Relaxed structures: Fm-3m TiN(100) on Pm-3m Ca3BiN(100)

10 cells of TiN(100) on 4 of Ca3BiN(100), with [021] along [001]; the film is strained by +3.1% and +3.1% in the plane and −1.0% along its normal. The learned potential PET-MAD placed the film on the substrate, for up to three pairs of terminations. DFT then relaxed up to 6 Å on each side of the interface, with the rest of the substrate held and the rest of the film rigid, and the same atoms of each slab alone.

The interface (20 Bi, 60 Ca, 80 N and 60 Ti atoms), relaxed in r2SCAN+rVV10:
220
Lattice="0 9.7538 0 -9.7538 0 0 0 0 50.4" pbc="T T F"
Ca -2.958 4.874 6.547
Ca -2.958 9.751 6.547
N -2.409 2.435 6.613
Ca -0.311 2.439 6.619
N -2.409 7.312 6.613
Ca -0.311 7.316 6.619
Bi -9.688 -0.001 8.79
Bi -9.688 4.876 8.79
Ca -2.73 2.436 8.911
Ca -2.73 7.313 8.911
Ca -7.141 2.438 9.054
Bi -4.941 4.874 9.101
Ca -7.141 7.315 9.054
Bi -4.941 9.751 9.101
Ca -0.027 2.438 11.3
Ca -0.027 7.315 11.3
Ca -7.326 0.001 11.396
Ca -2.431 0 11.357
N -7.326 2.437 11.357
N -2.426 2.437 11.414
Ca -7.326 4.878 11.396
Ca -2.431 4.877 11.357
N -7.326 7.314 11.357
N -2.426 7.314 11.414
Ca -4.856 2.437 11.466
Ca -4.856 7.314 11.466
Bi -4.877 0 13.813
Bi 0 0 13.813
Ca -7.315 2.438 13.813
Ca -2.438 2.438 13.813
Bi -4.877 4.877 13.813
Bi 0 4.877 13.813
Ca -7.315 7.315 13.813
Ca -2.438 7.315 13.813
Ca -7.315 0 16.252
Ca -2.438 0 16.252
N -7.315 2.438 16.252
Ca -4.877 2.438 16.252
N -2.438 2.438 16.252
Ca 0 2.438 16.252
Ca -7.315 4.877 16.252
Ca -2.438 4.877 16.252
N -7.315 7.315 16.252
Ca -4.877 7.315 16.252
N -2.438 7.315 16.252
Ca 0 7.315 16.252
Bi -4.877 0 18.691
Bi 0 0 18.691
Ca -7.315 2.438 18.691
Ca -2.438 2.438 18.691
Bi -4.877 4.877 18.691
Bi 0 4.877 18.691
Ca -7.315 7.315 18.691
Ca -2.438 7.315 18.691
Ca -7.315 0 21.129
Ca -2.438 0 21.129
N -7.315 2.438 21.129
Ca -4.877 2.438 21.129
N -2.438 2.438 21.129
Ca 0 2.438 21.129
Ca -7.315 4.877 21.129
Ca -2.438 4.877 21.129
N -7.315 7.315 21.129
Ca -4.877 7.315 21.129
N -2.438 7.315 21.129
Ca 0 7.315 21.129
Bi -4.877 0 23.567
Bi 0 0 23.567
Ca -7.315 2.438 23.567
Ca -2.438 2.438 23.567
Bi -4.877 4.877 23.567
Bi 0 4.877 23.567
Ca -7.315 7.315 23.567
Ca -2.438 7.315 23.567
Ca -7.303 0.002 25.943
Ca -2.455 0.002 25.948
Ca -9.737 7.287 25.946
N -7.319 2.438 26.033
Ca -0.012 2.472 25.953
Ca -2.429 4.876 26.024
N -7.311 7.33 26.043
N -2.433 7.28 26.023
Ca -4.893 2.457 26.069
N -2.456 2.475 26.055
Ca -7.319 4.889 26.104
Ca -4.882 7.291 26.054
Bi -0.088 9.75 28.108
Ca -2.275 7.318 28.334
Bi -4.742 9.702 28.269
Ca -7.524 2.33 28.379
Ca -2.369 2.431 28.407
Ca -7.432 7.488 28.419
Bi -9.734 4.898 28.466
Bi -4.948 4.908 28.704
Ca -7.429 4.392 30.911
Ca -4.966 7.558 30.886
Ca -8.852 0.143 30.968
Ca -5.696 1.056 31.001
N -7.676 2.16 31.17
N -6.863 8.723 31.23
Ti -7.766 2.172 33.077
Ti -6.925 8.686 33.079
N -8.853 0.051 33.3
N -5.818 1.126 33.321
N -2.936 2.043 33.329
N -6.859 4.053 33.288
N -3.914 4.967 33.345
N -4.883 7.837 33.288
N -1.975 8.858 33.342
N -0.058 3.048 33.372
N -1.018 5.944 33.375
N -7.88 6.856 33.367
Ti -3.821 0.071 33.514
Ti -1.043 1.122 33.529
Ti -4.787 3.065 33.528
Ti -1.98 4.004 33.527
Ti -2.902 6.865 33.538
Ti -0.101 7.854 33.54
Ti -8.927 5.011 33.575
Ti -5.849 5.886 33.556
Ti -8.723 0.127 35.428
Ti -5.934 1.024 35.407
N -7.82 2.04 35.401
N -6.855 8.863 35.408
N -3.934 0.091 35.456
N -0.984 1.062 35.464
Ti -2.958 2.039 35.512
Ti -9.71 2.954 35.492
N -4.899 3.012 35.461
Ti -6.887 3.933 35.481
N -1.973 3.983 35.479
N -8.814 4.962 35.494
Ti -3.944 4.992 35.522
N -5.886 5.934 35.479
Ti -1.014 5.917 35.539
N -2.956 6.92 35.479
Ti -7.794 6.967 35.497
Ti -4.954 7.931 35.456
N -0.027 7.894 35.471
Ti -1.971 8.875 35.512
Ti -3.943 0.078 37.526
N -5.883 1.059 37.547
Ti -0.995 1.077 37.526
Ti -4.895 3.013 37.528
Ti -1.994 3.998 37.541
Ti -8.814 4.955 37.54
Ti -5.874 5.946 37.537
Ti -2.946 6.907 37.54
Ti -0.024 7.899 37.536
N -8.793 0.091 37.552
Ti -7.798 2.021 37.558
N -2.95 2.035 37.581
N -0.018 3.01 37.571
N -6.856 3.985 37.568
N -3.932 4.965 37.59
N -1.001 5.941 37.596
N -7.826 6.92 37.574
N -4.911 7.893 37.564
Ti -6.864 8.873 37.564
N -1.978 8.869 37.58
Ti -8.806 0.087 39.649
N -3.926 0.088 39.626
Ti -5.88 1.063 39.649
N -1 1.063 39.626
N -7.827 2.038 39.626
Ti -2.954 2.038 39.649
N -4.901 3.014 39.626
Ti -0.028 3.014 39.649
Ti -6.856 3.989 39.649
N -1.975 3.989 39.626
N -8.803 4.965 39.626
Ti -3.929 4.964 39.649
N -5.876 5.94 39.626
Ti -1.003 5.94 39.649
Ti -7.831 6.915 39.649
N -2.95 6.915 39.626
Ti -4.905 7.89 39.649
N -0.024 7.891 39.626
N -6.852 8.866 39.626
Ti -1.979 8.866 39.649
N -8.803 0.087 41.732
Ti -3.927 0.086 41.712
N -5.877 1.062 41.732
Ti -1.001 1.062 41.712
Ti -7.829 2.037 41.712
N -2.951 2.038 41.732
Ti -4.903 3.012 41.712
N -0.025 3.013 41.732
N -6.852 3.989 41.732
Ti -1.976 3.988 41.712
Ti -8.804 4.963 41.712
N -3.926 4.964 41.732
Ti -5.878 5.938 41.712
N -1 5.939 41.732
N -7.828 6.915 41.732
Ti -2.952 6.914 41.712
N -4.902 7.89 41.732
Ti -0.026 7.889 41.712
Ti -6.853 8.865 41.712
N -1.975 8.866 41.732
Ti -8.802 0.086 43.684
Ti -5.876 1.061 43.684
Ti -2.95 2.036 43.684
Ti -0.024 3.012 43.684
Ti -6.852 3.987 43.684
Ti -3.925 4.963 43.684
Ti -0.999 5.938 43.684
Ti -7.827 6.913 43.684
Ti -4.901 7.889 43.684
Ti -1.975 8.864 43.684
N -3.923 0.088 43.838
N -0.997 1.064 43.838
N -7.825 2.039 43.838
N -4.899 3.015 43.838
N -1.973 3.99 43.838
N -8.8 4.965 43.838
N -5.874 5.941 43.838
N -2.948 6.916 43.838
N -0.022 7.892 43.838
N -6.85 8.867 43.838

The strained slab of Fm-3m TiN(100) alone (60 N and 60 Ti atoms), relaxed in r2SCAN+rVV10:
120
Lattice="0 9.7538 0 -9.7538 0 0 0 0 24" pbc="T T F"
N -8.806 0.094 6.759
N -5.88 1.069 6.759
N -2.954 2.045 6.759
N -0.027 3.02 6.759
N -6.855 3.996 6.759
N -3.929 4.971 6.759
N -1.003 5.946 6.759
N -7.83 6.921 6.759
N -4.905 7.897 6.759
N -1.978 8.873 6.759
Ti -3.929 0.093 6.911
Ti -1.003 1.069 6.912
Ti -7.831 2.043 6.911
Ti -4.905 3.02 6.911
Ti -1.978 3.995 6.911
Ti -8.805 4.97 6.911
Ti -5.88 5.946 6.912
Ti -2.954 6.921 6.912
Ti -0.028 7.897 6.911
Ti -6.855 8.871 6.911
Ti -8.805 0.094 8.897
N -3.929 0.094 8.865
Ti -5.879 1.069 8.896
N -1.003 1.069 8.864
N -7.831 2.045 8.865
Ti -2.954 2.045 8.897
N -4.904 3.02 8.864
Ti -0.028 3.021 8.896
Ti -6.855 3.995 8.896
N -1.978 3.995 8.865
N -8.806 4.971 8.865
Ti -3.928 4.971 8.897
N -5.88 5.946 8.864
Ti -1.002 5.946 8.896
Ti -7.831 6.922 8.897
N -2.954 6.921 8.865
Ti -4.905 7.898 8.896
N -0.028 7.897 8.865
N -6.855 8.872 8.865
Ti -1.978 8.872 8.897
Ti -3.929 0.094 10.942
Ti -1.003 1.07 10.942
Ti -7.83 2.045 10.942
Ti -4.904 3.02 10.942
Ti -1.978 3.997 10.942
Ti -8.806 4.97 10.942
Ti -5.88 5.947 10.942
Ti -2.954 6.923 10.942
Ti -0.027 7.896 10.942
Ti -6.855 8.873 10.942
N -8.806 0.094 10.985
N -5.879 1.07 10.985
N -2.953 2.045 10.985
N -0.027 3.02 10.985
N -6.855 3.995 10.985
N -3.929 4.971 10.985
N -1.003 5.946 10.985
N -7.83 6.922 10.985
N -4.904 7.897 10.985
N -1.978 8.873 10.985
N -3.927 0.095 13.034
N -1.001 1.07 13.034
N -7.828 2.045 13.034
N -4.902 3.021 13.034
N -1.976 3.996 13.034
N -8.804 4.971 13.034
N -5.878 5.947 13.034
N -2.951 6.922 13.034
N -0.025 7.898 13.034
N -6.853 8.873 13.034
Ti -8.807 0.094 13.057
Ti -5.881 1.07 13.057
Ti -2.955 2.045 13.057
Ti -0.029 3.02 13.057
Ti -6.857 3.996 13.057
Ti -3.93 4.971 13.057
Ti -1.004 5.947 13.057
Ti -7.832 6.922 13.057
Ti -4.906 7.897 13.057
Ti -1.98 8.873 13.057
N -8.804 0.094 15.14
Ti -3.928 0.093 15.12
N -5.878 1.069 15.14
Ti -1.002 1.068 15.12
Ti -7.83 2.044 15.12
N -2.952 2.045 15.14
Ti -4.904 3.019 15.12
N -0.026 3.02 15.14
N -6.853 3.995 15.14
Ti -1.978 3.994 15.12
Ti -8.805 4.97 15.12
N -3.927 4.971 15.14
Ti -5.879 5.945 15.12
N -1.001 5.946 15.14
N -7.829 6.921 15.14
Ti -2.953 6.921 15.12
N -4.903 7.897 15.14
Ti -0.027 7.896 15.12
Ti -6.854 8.871 15.12
N -1.976 8.872 15.14
Ti -8.803 0.092 17.092
Ti -5.877 1.068 17.092
Ti -2.951 2.043 17.092
Ti -0.025 3.019 17.092
Ti -6.853 3.994 17.092
Ti -3.927 4.969 17.092
Ti -1 5.945 17.092
Ti -7.828 6.92 17.092
Ti -4.902 7.896 17.092
Ti -1.976 8.871 17.092
N -3.925 0.095 17.246
N -0.998 1.071 17.246
N -7.826 2.046 17.246
N -4.9 3.022 17.246
N -1.974 3.997 17.246
N -8.802 4.972 17.246
N -5.875 5.948 17.246
N -2.949 6.923 17.246
N -0.023 7.898 17.246
N -6.851 8.874 17.246

The interface (20 Bi, 60 Ca, 80 N and 60 Ti atoms), relaxed in r2SCAN+rVV10:
220
Lattice="0 9.7538 0 -9.7538 0 0 0 0 51.2" pbc="T T F"
Ca -2.229 2.439 6.894
Bi -0.25 4.872 6.861
Ca -2.229 7.316 6.894
Bi -0.25 9.749 6.861
Ca -7.418 0 8.992
Ca -9.584 2.435 9.033
Ca -7.418 4.877 8.992
Ca -9.584 7.312 9.033
N -2.609 2.434 9.166
N -2.609 7.311 9.166
Ca -2.311 4.875 9.327
Ca -2.311 9.752 9.327
N -7.249 2.434 9.366
N -7.249 7.311 9.366
Ca -4.941 2.437 9.51
Ca -4.941 7.313 9.51
Ca -7.392 2.436 11.688
Ca -2.379 2.436 11.694
Bi -4.867 4.875 11.7
Bi -0.002 4.875 11.733
Ca -7.392 7.313 11.688
Ca -2.379 7.313 11.694
Bi -4.867 9.752 11.7
Bi -0.002 9.752 11.733
Ca -7.315 0 14.13
Ca -2.438 0 14.13
N -7.315 2.438 14.13
Ca -4.877 2.438 14.13
N -2.438 2.438 14.13
Ca 0 2.438 14.13
Ca -7.315 4.877 14.13
Ca -2.438 4.877 14.13
N -7.315 7.315 14.13
Ca -4.877 7.315 14.13
N -2.438 7.315 14.13
Ca 0 7.315 14.13
Bi -4.877 0 16.568
Bi 0 0 16.568
Ca -7.315 2.438 16.568
Ca -2.438 2.438 16.568
Bi -4.877 4.877 16.568
Bi 0 4.877 16.568
Ca -7.315 7.315 16.568
Ca -2.438 7.315 16.568
Ca -7.315 0 19.007
Ca -2.438 0 19.007
N -7.315 2.438 19.007
Ca -4.877 2.438 19.007
N -2.438 2.438 19.007
Ca 0 2.438 19.007
Ca -7.315 4.877 19.007
Ca -2.438 4.877 19.007
N -7.315 7.315 19.007
Ca -4.877 7.315 19.007
N -2.438 7.315 19.007
Ca 0 7.315 19.007
Bi -4.877 0 21.445
Bi 0 0 21.445
Ca -7.315 2.438 21.445
Ca -2.438 2.438 21.445
Bi -4.877 4.877 21.445
Bi 0 4.877 21.445
Ca -7.315 7.315 21.445
Ca -2.438 7.315 21.445
Ca -7.315 0 23.884
Ca -2.438 0 23.884
N -7.315 2.438 23.884
Ca -4.877 2.438 23.884
N -2.438 2.438 23.884
Ca 0 2.438 23.884
Ca -7.315 4.877 23.884
Ca -2.438 4.877 23.884
N -7.315 7.315 23.884
Ca -4.877 7.315 23.884
N -2.438 7.315 23.884
Ca 0 7.315 23.884
Bi -9.738 0 26.346
Bi -4.875 0.001 26.313
Ca -7.273 2.44 26.312
Ca -2.478 2.439 26.316
Bi -4.883 4.874 26.322
Ca -7.272 7.309 26.317
Ca -2.489 7.314 26.319
Bi -9.741 4.875 26.352
N -2.372 2.437 28.624
Ca -0.054 2.421 28.614
N -2.381 7.314 28.617
Ca -0.059 7.33 28.628
Ca -7.244 4.882 28.694
Ca -7.186 9.741 28.663
N -7.435 7.318 28.848
N -7.433 2.425 28.858
Ca -4.697 2.465 28.902
Ca -4.714 7.285 28.944
Ca -2.469 4.889 28.957
Ca -2.504 9.741 28.955
Ca -7.058 2.393 31.116
Bi -5.052 4.889 31.094
Bi -5.012 9.733 31.056
Ca -7.225 7.336 31.203
N -7.625 7.399 33.718
N -8.616 0.62 33.799
N -2.757 2.532 33.83
N -9.597 3.507 33.828
N -0.831 6.433 33.83
N -1.783 9.351 33.816
Ti -3.697 0.558 33.875
N -5.755 1.618 33.859
Ti -4.734 3.49 33.905
N -6.729 4.442 33.91
N -3.692 5.477 33.932
Ti -5.602 6.384 33.938
N -4.683 8.317 33.915
Ti -9.655 8.396 33.942
Ti -6.632 9.42 33.901
Ti -0.825 1.588 33.972
Ti -1.817 4.495 33.983
Ti -8.639 5.41 33.966
Ti -2.76 7.398 33.985
Ti -7.69 2.545 34.082
N -3.743 0.574 35.904
N -0.822 1.56 35.926
N -4.724 3.501 35.927
N -1.803 4.487 35.937
N -8.616 5.459 35.926
N -5.685 6.431 35.936
Ti -7.614 7.406 35.894
N -2.764 7.412 35.94
N -9.595 8.383 35.905
N -6.662 9.36 35.912
Ti -8.596 0.52 35.954
Ti -5.654 1.544 35.955
N -7.653 2.526 35.985
Ti -2.817 2.523 35.956
Ti -9.624 3.516 35.987
Ti -6.648 4.503 35.975
Ti -3.76 5.44 35.984
Ti -0.784 6.455 35.963
Ti -4.756 8.388 35.953
Ti -1.817 9.394 35.961
N -8.622 0.583 38.046
Ti -3.729 0.575 38.008
Ti -0.81 1.549 38.007
N -5.695 1.555 38.049
Ti -7.667 2.539 38.035
N -2.763 2.526 38.048
Ti -4.716 3.502 38.018
Ti -1.776 4.466 38.012
Ti -8.633 5.471 38.013
Ti -5.705 6.434 38.018
N -0.814 6.434 38.049
N -7.647 7.412 38.032
Ti -2.746 7.4 38.021
Ti -9.592 8.391 38
Ti -6.682 9.364 38.004
N -1.788 9.355 38.048
N -9.6 3.508 38.06
N -6.675 4.484 38.058
N -3.738 5.454 38.063
N -4.713 8.382 38.051
Ti -8.621 0.58 40.126
N -3.74 0.58 40.103
Ti -5.695 1.555 40.126
N -0.814 1.556 40.103
N -7.642 2.531 40.103
Ti -2.769 2.531 40.126
Ti -9.596 3.506 40.126
N -4.716 3.506 40.103
Ti -6.67 4.481 40.126
N -1.79 4.482 40.103
N -8.617 5.457 40.103
Ti -3.744 5.457 40.126
N -5.691 6.433 40.103
Ti -0.818 6.432 40.126
Ti -7.646 7.408 40.126
N -2.765 7.408 40.103
N -9.593 8.383 40.103
Ti -4.72 8.383 40.126
N -6.667 9.359 40.103
Ti -1.793 9.358 40.126
N -8.618 0.58 42.209
Ti -3.742 0.579 42.189
N -5.692 1.555 42.209
Ti -0.816 1.554 42.189
Ti -7.644 2.529 42.189
N -2.765 2.53 42.209
N -9.593 3.506 42.209
Ti -4.717 3.505 42.189
N -6.667 4.481 42.209
Ti -1.791 4.48 42.189
Ti -8.619 5.455 42.189
N -3.741 5.456 42.209
Ti -5.693 6.431 42.189
N -0.815 6.432 42.209
N -7.642 7.407 42.209
Ti -2.767 7.406 42.189
Ti -9.594 8.382 42.189
N -4.716 8.383 42.209
Ti -6.668 9.357 42.189
N -1.79 9.358 42.209
Ti -8.617 0.578 44.161
Ti -5.691 1.554 44.161
Ti -2.765 2.529 44.161
Ti -9.592 3.504 44.161
Ti -6.666 4.48 44.161
Ti -3.74 5.455 44.161
Ti -0.814 6.43 44.161
Ti -7.642 7.406 44.161
Ti -4.715 8.381 44.161
Ti -1.789 9.357 44.161
N -3.738 0.581 44.315
N -0.812 1.556 44.315
N -7.64 2.532 44.315
N -4.714 3.507 44.315
N -1.787 4.482 44.315
N -8.615 5.458 44.315
N -5.689 6.433 44.315
N -2.763 7.409 44.315
N -9.591 8.384 44.315
N -6.664 9.359 44.315
